Relaxed structures: Im-3m Fe(110) on Pnma P2O5(100)

6 cells of Fe(110) on 1 of P2O5(100), with [1-1-1] along [010]; the film is strained by +1.5% and −1.2% in the plane and −0.2% along its normal. The learned potential PET-MAD placed the film on the substrate, for up to three pairs of terminations. DFT then relaxed up to 6 Å on each side of the interface, with the rest of the substrate held and the rest of the film rigid, and the same atoms of each slab alone.

The interface (36 Fe, 40 O and 16 P atoms), relaxed in r2SCAN+rVV10:
92
Lattice="4.8876 0 0 0 7.0947 0 0 0 44.8" pbc="T T F"
O 3.651 6.561 7.021
P 3.666 5.934 8.314
O 0.006 4.971 8.596
O 2.451 4.96 8.613
O 3.665 2.228 8.721
P 1.223 4.912 9.603
O 3.667 6.874 9.598
P 3.665 1.339 9.857
O 1.217 3.374 9.955
O 1.219 5.878 10.678
O 0.008 1.429 10.847
O 2.433 1.428 10.846
P 1.22 2.371 11.165
O 3.665 4.155 11.515
O 1.221 2.894 12.522
P 3.666 4.648 12.884
O 2.451 5.58 13.232
O 4.88 5.58 13.232
O 3.666 1.127 13.315
O 3.666 3.616 14.063
P 1.222 5.626 14.212
P 3.666 2.079 14.396
O 1.222 0.069 14.545
O 1.222 4.675 15.293
O 0.007 2.033 15.376
O 2.437 2.033 15.376
P 1.222 1.107 15.717
O 3.666 6.475 16.045
O 1.222 0.62 17.086
P 3.666 5.988 17.414
O 3.666 2.42 17.838
O 2.451 5.062 17.755
O 4.88 5.062 17.755
O 3.666 7.026 18.586
P 1.222 5.016 18.735
P 3.666 1.468 18.919
O 1.222 3.479 19.068
O 1.222 5.967 19.816
O 0.007 1.515 19.899
O 2.437 1.515 19.899
P 1.222 2.447 20.249
O 3.652 4.195 20.579
O 1.238 2.942 21.618
P 3.661 4.729 21.934
O 2.446 5.672 22.248
O 4.872 5.673 22.266
O 3.673 1.236 22.428
O 3.651 3.735 23.153
P 1.223 5.756 23.248
O 1.237 0.23 23.506
P 3.686 2.202 23.503
O 1.228 4.864 24.381
O 2.488 2.115 24.534
O 0.045 2.164 24.477
P 1.241 1.187 24.766
O 1.208 0.509 26.052
Fe 2.285 0.067 28.002
Fe 1.451 4.807 28.033
Fe 4.669 0.12 28.057
Fe 0.597 2.524 28.078
Fe 3.072 2.486 28.081
Fe 3.881 4.846 28.062
Fe 1.448 1.296 30.013
Fe 3.886 1.294 30.043
Fe 2.258 3.671 30.049
Fe 0.627 6.027 30.026
Fe 3.07 6.032 30.038
Fe 4.701 3.67 30.058
Fe 2.262 0.126 32.047
Fe 4.71 0.121 32.046
Fe 3.079 2.486 32.05
Fe 0.639 2.483 32.051
Fe 1.445 4.857 32.05
Fe 3.889 4.857 32.05
Fe 1.453 1.31 34.054
Fe 3.897 1.31 34.054
Fe 2.268 3.675 34.054
Fe 4.712 3.675 34.054
Fe 0.639 6.04 34.054
Fe 3.082 6.04 34.054
Fe 2.268 0.127 36.069
Fe 4.712 0.127 36.069
Fe 0.639 2.492 36.069
Fe 3.082 2.492 36.069
Fe 1.453 4.857 36.069
Fe 3.897 4.857 36.069
Fe 1.453 1.31 38.085
Fe 3.897 1.31 38.085
Fe 2.268 3.675 38.085
Fe 4.712 3.675 38.085
Fe 0.639 6.04 38.085
Fe 3.082 6.04 38.085

The slab of Pnma P2O5(100) alone (40 O and 16 P atoms), relaxed in r2SCAN+rVV10:
56
Lattice="4.8876 0 0 0 7.0947 0 0 0 33.6" pbc="T T F"
O 3.651 6.561 7.255
P 3.666 5.934 8.549
O 0.006 4.971 8.831
O 2.451 4.96 8.847
O 3.665 2.228 8.955
P 1.223 4.912 9.838
O 3.667 6.874 9.833
P 3.665 1.339 10.092
O 1.217 3.374 10.189
O 1.219 5.878 10.913
O 0.008 1.429 11.082
O 2.433 1.428 11.081
P 1.22 2.371 11.4
O 3.665 4.155 11.75
O 1.221 2.894 12.756
P 3.666 4.648 13.119
O 3.666 1.127 13.549
O 2.451 5.58 13.466
O 4.88 5.58 13.466
O 3.666 3.616 14.297
P 1.222 5.626 14.446
P 3.666 2.079 14.631
O 1.222 0.069 14.78
O 1.222 4.675 15.528
O 0.007 2.033 15.611
O 2.437 2.033 15.611
P 1.222 1.107 15.951
O 3.666 6.475 16.279
O 1.222 0.62 17.321
P 3.666 5.988 17.649
O 2.451 5.062 17.989
O 4.88 5.062 17.989
O 3.666 2.42 18.072
O 3.666 7.026 18.821
P 1.222 5.016 18.97
P 3.666 1.468 19.154
O 1.222 3.479 19.303
O 0.007 1.515 20.134
O 2.437 1.515 20.134
O 1.222 5.967 20.051
P 1.222 2.446 20.484
O 3.659 4.19 20.835
O 1.22 2.941 21.852
P 3.664 4.713 22.194
O 2.455 5.66 22.521
O 4.879 5.657 22.506
O 3.656 1.211 22.684
O 3.675 3.712 23.406
P 1.217 5.745 23.501
O 1.21 0.209 23.763
P 3.649 2.175 23.761
O 1.212 4.848 24.631
O 2.409 2.143 24.735
O 4.851 2.098 24.78
P 1.21 1.154 25.048
O 1.236 0.523 26.338

The strained slab of Im-3m Fe(110) alone (36 Fe atoms), relaxed in r2SCAN+rVV10:
36
Lattice="4.8876 0 0 0 7.0947 0 0 0 24" pbc="T T F"
Fe 2.262 0.346 6.982
Fe 4.706 0.346 6.982
Fe 0.633 2.711 6.982
Fe 3.076 2.711 6.982
Fe 1.447 5.076 6.982
Fe 3.891 5.076 6.982
Fe 1.447 1.529 8.976
Fe 3.891 1.529 8.976
Fe 2.262 3.894 8.976
Fe 4.706 3.894 8.976
Fe 0.633 6.259 8.976
Fe 3.076 6.259 8.976
Fe 2.262 0.346 10.992
Fe 4.706 0.346 10.992
Fe 0.633 2.711 10.992
Fe 3.076 2.711 10.992
Fe 1.447 5.076 10.992
Fe 3.891 5.076 10.992
Fe 1.447 1.529 13.008
Fe 3.891 1.529 13.008
Fe 2.262 3.894 13.008
Fe 4.706 3.894 13.008
Fe 0.633 6.259 13.008
Fe 3.076 6.259 13.008
Fe 2.262 0.346 15.023
Fe 4.706 0.346 15.023
Fe 0.633 2.711 15.023
Fe 3.076 2.711 15.023
Fe 1.447 5.076 15.023
Fe 3.891 5.076 15.023
Fe 1.447 1.529 17.039
Fe 3.891 1.529 17.039
Fe 2.262 3.894 17.039
Fe 4.706 3.894 17.039
Fe 0.633 6.259 17.039
Fe 3.076 6.259 17.039
